Relaxed surfaces of CaSe2Si2 (P-3m1)

Miller indices refer to the conventional cell with roughly a = 4.1 Å, c = 8.5 Å. A slab's termination, or an adsorbate's site, needn't be the most stable one. Unless it was free, the lattice is the bulk crystal's, which may come from another functional.

A (01-11) slab (5 Ca, 10 Se and 10 Si atoms), relaxed in r2SCAN+rVV10:
25
Lattice="4.0821 0 0 -2.041 9.1854 0 0 0 29.0015" pbc="T T F"
Se 0 6.827 7.157
Ca 2.041 8.676 7.891
Si 2.041 3.896 8.005
Se 2.041 1.614 8.155
Si 0 5.024 8.565
Se 2.041 8.451 10.701
Si 0 5.364 10.941
Ca 2.041 1.257 11.086
Se 0 3.192 11.66
Si 2.041 6.404 11.746
Se 2.041 0.762 13.946
Si 2.041 6.771 14.126
Ca 0 2.721 14.501
Si 0 7.857 14.876
Se 2.041 4.681 15.056
Se 0 2.251 17.342
Si 0 8.224 17.256
Ca 2.041 4.185 17.916
Si 0 0.078 18.061
Se 0 6.177 18.3
Si 0 0.419 20.437
Se 2.041 3.829 20.847
Si 2.041 1.546 20.997
Ca 0 5.952 21.11
Se 2.041 7.801 21.844

A (10-11) slab (10 Ca, 20 Se and 20 Si atoms), relaxed in r2SCAN+rVV10 with the first 24 atoms held:
50
Lattice="8.1642 0 0 2.041 9.1854 0 0 0 31.3344" pbc="T T F"
Se 4.082 5.425 12.326
Se 8.164 5.425 12.326
Se 2.041 8.864 12.483
Se 6.123 8.864 12.483
Si 4.082 1.786 13.362
Si 8.164 1.786 13.362
Ca 2.041 6.464 14.036
Ca 6.123 6.464 14.036
Si 2.041 1.957 14.71
Si 6.123 1.957 14.71
Se 2.041 4.064 15.588
Se 6.123 4.064 15.588
Se 4.082 7.504 15.746
Se 8.164 7.504 15.746
Si 2.041 0.426 16.625
Si 6.123 0.426 16.625
Ca 4.082 5.104 17.299
Ca 8.164 5.104 17.299
Si 4.082 0.596 17.972
Si 8.164 0.596 17.972
Se 4.082 2.704 18.851
Se 8.164 2.704 18.851
Se 2.041 6.143 19.009
Se 6.123 6.143 19.009
Ca 8.226 0.408 7.676
Si 1.248 4.778 8.513
Se 5.973 1.473 8.83
Se 2.073 7.017 8.767
Se 6.23 6.955 8.798
Se 2.269 1.186 9.057
Si 7.301 5.146 9.506
Si 2.081 3.193 10.169
Si 6.259 3.172 10.323
Ca 8.174 8.221 10.541
Ca 4.124 7.866 10.641
Si 4.128 3.315 11.494
Si 8.298 3.22 11.577
Si 1.995 8.253 19.84
Si 5.989 8.348 19.757
Ca 1.999 3.701 20.694
Ca 6.113 3.347 20.794
Si 8.028 8.396 21.012
Si 4.042 8.375 21.166
Si 6.986 6.422 21.829
Se 1.813 1.197 22.278
Se 6.273 0.909 22.505
Se 8.057 4.613 22.536
Se 4.05 4.551 22.567
Si 4.875 6.79 22.822
Ca 4.021 1.975 23.659

A (10-12) slab (12 Ca, 24 Se and 24 Si atoms), relaxed in r2SCAN+rVV10:
60
Lattice="8.1642 0 0 4.0821 11.0392 0 0 0 30.1424" pbc="T T F"
Se 9.518 9.447 7.114
Se 5.505 10.361 7.358
Si 5.349 6.75 7.875
Ca 6.94 0.444 8.151
Ca 2.449 1.699 8.428
Se 6.211 4.707 8.695
Se 2.187 4.655 8.759
Si 3.248 6.677 8.967
Si 5.959 8.813 9.048
Si 10.094 8.65 9.121
Se 4.676 1.428 10.034
Se 8.404 1.708 10.226
Si 8.056 8.95 10.386
Si 4.044 9.196 10.424
Ca 8.217 4.503 10.727
Ca 4.326 4.216 10.772
Se 3.737 7.151 11.552
Si 8.183 10.966 11.71
Si 8.16 0.065 11.839
Se 7.876 7.125 11.751
Se 2.188 3.94 12.768
Se 6.271 3.96 12.875
Si 6.062 0.245 13.08
Si 2.044 0.284 13.057
Ca 5.877 6.685 13.672
Ca 9.992 6.653 13.666
Si 2.043 2.306 14.38
Si 6.086 2.256 14.398
Se 10.042 9.443 14.439
Se 5.931 9.48 14.411
Se 7.995 6.383 15.644
Si 4.075 2.516 15.729
Si 8.136 2.522 15.674
Se 3.897 6.373 15.689
Ca 3.849 9.167 16.44
Ca 7.936 9.174 16.406
Si 4.085 4.528 17.048
Si 8.102 4.543 16.995
Se 8.332 0.849 17.227
Se 4.213 0.852 17.311
Si 2.029 4.739 18.25
Se 5.847 8.715 18.35
Si 6.15 4.87 18.381
Se 9.849 8.691 18.538
Ca 6.361 0.59 19.309
Ca 2.101 0.299 19.374
Si 10.161 6.646 19.666
Si 6.021 6.884 19.706
Se 2.292 3.097 19.862
Se 6.718 3.371 20.059
Si 3.918 7.024 21.036
Si 8.053 7.19 20.978
Si 9.373 9.163 21.119
Se 4.235 0.148 21.337
Se 0.081 0.093 21.388
Ca 4.494 3.105 21.669
Ca 8.984 4.354 21.935
Si 11.475 9.088 22.211
Se 3.463 5.483 22.731
Se 7.482 6.388 22.984

A (01-12) slab (12 Ca, 24 Se and 24 Si atoms), relaxed in r2SCAN+rVV10 with the first 28 atoms held:
60
Lattice="8.1642 0 0 0 11.0392 0 0 0 31.3097" pbc="T T F"
Si 0 9.553 11.95
Si 4.082 9.553 11.95
Se 2.041 6.526 12.94
Se 6.123 6.526 12.94
Ca 0 4.528 13.071
Ca 4.082 4.528 13.071
Se 2.041 2.531 13.202
Se 6.123 2.531 13.202
Si 0 10.543 14.192
Si 4.082 10.543 14.192
Si 2.041 0.778 14.665
Si 6.123 0.778 14.665
Se 0 8.79 15.655
Se 4.082 8.79 15.655
Ca 2.041 6.793 15.786
Ca 6.123 6.793 15.786
Se 0 4.796 15.917
Se 4.082 4.796 15.917
Si 2.041 1.768 16.907
Si 6.123 1.768 16.907
Si 0 3.042 17.38
Si 4.082 3.042 17.38
Se 2.041 0.015 18.37
Se 6.123 0.015 18.37
Ca 0 9.057 18.501
Ca 4.082 9.057 18.501
Se 2.041 7.06 18.632
Se 6.123 7.06 18.632
Se 2.041 1.424 7.255
Se 2.041 8.295 7.325
Se 6.123 8.703 7.451
Ca 0.233 10.403 7.634
Ca 3.849 10.403 7.634
Si 4.104 6.109 9.135
Si 8.142 6.109 9.135
Si 6.123 7.375 9.321
Si 2.041 7.253 9.354
Ca 2.041 2.15 10.004
Se 4.135 4.112 10.193
Se 8.112 4.112 10.193
Se 0.004 0.145 10.347
Se 4.078 0.145 10.347
Ca 6.123 2.106 10.458
Si 2.041 8.32 11.513
Si 6.123 8.325 11.531
Si 4.197 3.938 19.597
Si 8.049 3.938 19.597
Si 2.041 4.922 19.723
Si 6.123 5.343 20.148
Si 2.041 6.692 21.124
Ca 2.041 0.602 21.167
Ca 6.123 0.625 21.169
Se 0.008 2.595 21.427
Se 4.074 2.595 21.427
Se 4.108 9.663 21.51
Se 8.138 9.663 21.51
Si 0.145 7.463 22.173
Si 3.937 7.463 22.173
Si 6.123 6.057 22.499
Se 2.041 7.163 23.759
